Relaxed structures from a DFT study of the bcc W(110) / 3 atomic planes of Ta-terminated rock-salt TaN(111) / bcc W(110) junction

They can include metastable forms and reference structures, such as a clean host or a free molecule. Learned potentials proposed many of the starting structures, and made any amorphous part.

The stack (N5Ta10W60), relaxed in r2SCAN under constraints:
75
Lattice="5.4542 0 0 -2.7271 7.7657 0 0 0 39" pbc="T T F"
W 0.909 1.294 6.5
W 3.636 1.294 6.5
W 0 3.883 6.5
W 2.727 3.883 6.5
W -0.909 6.471 6.5
W 1.818 6.471 6.5
W 0 0 8.746
W 2.727 0 8.746
W -0.909 2.589 8.746
W 1.818 2.589 8.746
W -1.818 5.177 8.746
W 0.909 5.177 8.746
W 0.905 1.296 11.002
W 3.634 1.294 10.992
W 0 3.882 10.992
W 2.726 3.881 10.998
W -0.909 6.471 10.995
W 1.817 6.472 11
W 2.722 0.006 13.24
W 5.445 0.002 13.231
W 1.815 2.588 13.229
W 4.535 2.59 13.238
W -1.804 5.17 13.226
W 0.914 5.172 13.232
W 0.835 1.336 15.507
W 3.576 1.254 15.506
W 0.002 3.893 15.486
W 2.775 3.881 15.499
W 1.844 6.39 15.46
W -0.865 6.549 15.493
Ta 4.409 2.466 17.795
Ta 1.553 3.991 17.916
Ta -1.275 5.43 17.851
Ta 1.706 0.842 17.968
Ta 1.528 7.207 17.955
N -0.15 0.907 19.086
N 2.476 2.435 19.138
N 2.462 5.666 19.127
N -0.235 6.97 19.148
N -0.351 3.962 19.19
Ta 3.247 4.028 20.308
Ta 0.7 5.428 20.32
Ta 3.4 0.879 20.36
Ta -1.952 7.204 20.425
Ta 0.544 2.403 20.48
W 2.175 0.986 22.776
W 4.948 0.974 22.79
W 4.115 3.531 22.769
W 1.374 3.614 22.77
W 3.087 6.084 22.782
W 0.378 6.242 22.815
W 0.415 2.276 25.037
W 3.136 2.279 25.047
W -0.494 4.865 25.045
W 2.228 4.861 25.036
W -1.427 7.462 25.05
W 1.309 7.46 25.043
W 2.224 0.986 27.278
W 4.95 0.985 27.283
W 1.316 3.573 27.284
W 4.045 3.571 27.273
W 0.406 6.161 27.276
W 3.132 6.161 27.281
W 0.404 2.279 29.529
W 3.132 2.279 29.529
W -0.505 4.868 29.529
W 2.223 4.868 29.529
W -1.414 7.456 29.529
W 1.313 7.456 29.529
W 2.223 0.985 31.776
W 4.95 0.985 31.776
W 1.314 3.573 31.776
W 4.041 3.573 31.776
W 0.404 6.162 31.776
W 3.132 6.162 31.776

The stack (N5Ta10W60), relaxed in r2SCAN under constraints:
75
Lattice="5.4542 0 0 -2.7271 7.7657 0 0 0 39" pbc="T T F"
W 0.909 1.294 6.5
W 3.636 1.294 6.5
W 0 3.883 6.5
W 2.727 3.883 6.5
W -0.909 6.471 6.5
W 1.818 6.471 6.5
W 0 0 8.746
W 2.727 0 8.746
W -0.909 2.589 8.746
W 1.818 2.589 8.746
W -1.818 5.177 8.746
W 0.909 5.177 8.746
W 0.907 1.293 11.002
W 3.634 1.292 10.994
W 0 3.882 10.995
W 2.725 3.88 10.994
W -0.908 6.47 10.993
W 1.819 6.468 11.001
W 1.809 2.584 13.232
W 4.529 2.59 13.23
W -1.81 5.169 13.231
W 0.91 5.173 13.229
W -0.002 7.758 13.239
W 2.727 7.761 13.232
W 3.569 1.216 15.503
W 0.847 1.359 15.485
W -0.037 3.88 15.485
W 2.739 3.874 15.476
W 1.882 6.411 15.491
W -0.848 6.516 15.503
Ta 4.108 2.331 17.844
Ta -1.549 5.317 17.817
Ta 1.284 3.765 17.901
Ta 1.372 0.597 17.96
Ta 1.151 6.944 17.973
N 3.09 3.798 19.141
N 0.315 5.331 19.079
N 2.997 6.788 19.086
N 3.183 0.809 19.196
N 0.41 2.267 19.204
Ta 5.03 0.653 20.309
Ta -0.645 7 20.322
Ta -0.559 3.832 20.381
Ta 2.072 5.266 20.438
Ta 2.275 2.28 20.466
W 1.571 1.08 22.779
W 4.295 1.183 22.79
W 0.76 3.715 22.797
W 3.438 3.721 22.805
W -0.124 6.236 22.798
W 2.607 6.379 22.779
W -1.087 5.011 25.049
W -2.002 7.603 25.043
W 0.723 7.6 25.05
W -0.188 2.422 25.053
W 2.533 2.426 25.051
W 1.648 5.005 25.052
W 1.631 1.125 27.289
W 4.357 1.127 27.281
W 0.722 3.713 27.287
W 3.451 3.715 27.288
W -0.185 6.303 27.28
W 2.543 6.303 27.288
W -0.187 2.418 29.536
W 2.54 2.418 29.536
W -1.096 5.007 29.536
W 1.631 5.007 29.536
W -2.005 7.595 29.536
W 0.722 7.595 29.536
W 1.631 1.124 31.782
W 4.358 1.124 31.782
W 0.722 3.712 31.782
W 3.449 3.712 31.782
W -0.187 6.301 31.782
W 2.54 6.301 31.782

The stack (N5Ta10W60), relaxed in r2SCAN under constraints:
75
Lattice="5.4542 0 0 -2.7271 7.7657 0 0 0 39" pbc="T T F"
W 0.909 1.294 6.5
W 3.636 1.294 6.5
W 0 3.883 6.5
W 2.727 3.883 6.5
W -0.909 6.471 6.5
W 1.818 6.471 6.5
W 0 0 8.746
W 2.727 0 8.746
W -0.909 2.589 8.746
W 1.818 2.589 8.746
W -1.818 5.177 8.746
W 0.909 5.177 8.746
W 0.909 1.294 10.992
W 3.637 1.292 11.003
W -0.001 3.883 11
W 2.725 3.882 10.994
W -0.91 6.474 10.997
W 1.817 6.471 10.993
W 2.726 0 13.228
W -0.903 2.582 13.228
W 1.817 2.582 13.239
W 0.902 5.182 13.232
W 3.62 5.184 13.228
W -2.722 7.762 13.24
W 0.962 1.328 15.511
W 3.707 1.266 15.507
W 2.676 3.797 15.488
W -0.029 3.962 15.467
W -0.963 6.473 15.497
W 1.809 6.464 15.482
Ta 0.119 0.072 17.809
Ta 3.058 4.91 17.844
Ta 0.248 3.078 17.932
Ta 0.222 6.283 17.917
Ta 2.809 1.667 17.991
N 1.961 0.047 19.073
N 4.658 1.653 19.145
N 2.013 3.196 19.148
N -0.635 4.738 19.139
N 2.059 6.341 19.211
Ta 1.212 4.725 20.296
Ta 3.798 0.108 20.367
Ta 0.964 1.477 20.442
Ta 3.78 3.313 20.357
Ta -1.554 6.317 20.476
W 4.036 2.416 22.819
W 1.332 2.582 22.801
W 0.302 5.11 22.78
W 3.048 5.053 22.775
W -0.524 7.68 22.804
W 2.247 7.671 22.788
W 2.192 3.796 25.048
W -1.45 6.382 25.046
W 0.39 1.194 25.058
W 3.108 1.197 25.054
W -0.542 3.797 25.058
W 1.284 6.378 25.058
W 1.286 2.496 27.292
W 4.012 2.495 27.287
W 0.374 5.085 27.284
W 3.102 5.083 27.295
W -0.533 7.672 27.293
W 2.194 7.669 27.289
W 0.376 1.2 29.54
W 3.103 1.2 29.54
W -0.533 3.788 29.54
W 2.194 3.788 29.54
W -1.442 6.377 29.54
W 1.285 6.377 29.54
W 1.285 2.494 31.786
W 4.012 2.494 31.786
W 0.376 5.083 31.786
W 3.103 5.083 31.786
W -0.533 7.671 31.786
W 2.194 7.671 31.786

One of the parted halves (N5Ta10W30), relaxed in r2SCAN with the first 12 atoms held:
45
Lattice="5.4542 0 0 -2.7271 7.7657 0 0 0 39" pbc="T T F"
W 0.909 1.294 6.5
W 3.636 1.294 6.5
W 0 3.883 6.5
W 2.727 3.883 6.5
W -0.909 6.471 6.5
W 1.818 6.471 6.5
W 0 0 8.746
W 2.727 0 8.746
W -0.909 2.589 8.746
W 1.818 2.589 8.746
W -1.818 5.177 8.746
W 0.909 5.177 8.746
W 0.908 1.295 10.999
W 3.635 1.294 10.994
W 0.001 3.885 10.996
W 2.727 3.883 10.994
W -0.907 6.472 10.993
W 1.821 6.469 11.002
W 1.81 2.591 13.233
W 4.531 2.594 13.228
W -1.808 5.172 13.235
W 0.911 5.179 13.233
W -2.722 7.764 13.233
W 0.003 7.762 13.236
W 3.578 1.228 15.49
W 0.854 1.364 15.48
W -0.04 3.885 15.493
W 2.734 3.878 15.482
W 1.892 6.421 15.497
W -0.847 6.525 15.512
Ta 4.086 2.349 17.833
Ta -1.559 5.316 17.81
Ta 1.263 3.755 17.915
Ta 1.329 0.568 17.971
Ta 1.094 6.943 17.976
N 3.142 0.833 19.149
N 0.36 2.198 19.135
N 3.083 3.779 19.148
N 0.353 5.277 19.073
N 2.95 6.871 19.085
Ta 4.888 0.688 20.334
Ta 2.155 2.23 20.317
Ta -0.591 3.815 20.32
Ta 2.169 5.349 20.329
Ta -0.605 6.853 20.278

One of the parted halves (W30), relaxed in r2SCAN with the first 12 atoms held:
30
Lattice="5.4542 0 0 -2.7271 7.7657 0 0 0 39" pbc="T T F"
W -0.187 2.418 29.536
W 2.54 2.418 29.536
W -1.096 5.007 29.536
W 1.631 5.007 29.536
W -2.005 7.595 29.536
W 0.722 7.595 29.536
W 1.631 1.124 31.782
W 4.358 1.124 31.782
W 0.722 3.712 31.782
W 3.449 3.712 31.782
W -0.187 6.301 31.782
W 2.54 6.301 31.782
W 1.632 1.125 22.863
W 4.359 1.125 22.863
W 0.723 3.713 22.863
W 3.451 3.713 22.863
W -0.186 6.301 22.863
W 2.541 6.301 22.863
W -0.186 2.419 25.035
W 2.541 2.419 25.035
W -1.095 5.007 25.035
W 1.632 5.007 25.035
W -2.005 7.596 25.035
W 0.723 7.596 25.035
W 1.631 1.124 27.287
W 4.358 1.124 27.286
W 0.722 3.713 27.287
W 3.449 3.713 27.287
W -0.186 6.301 27.287
W 2.541 6.301 27.287
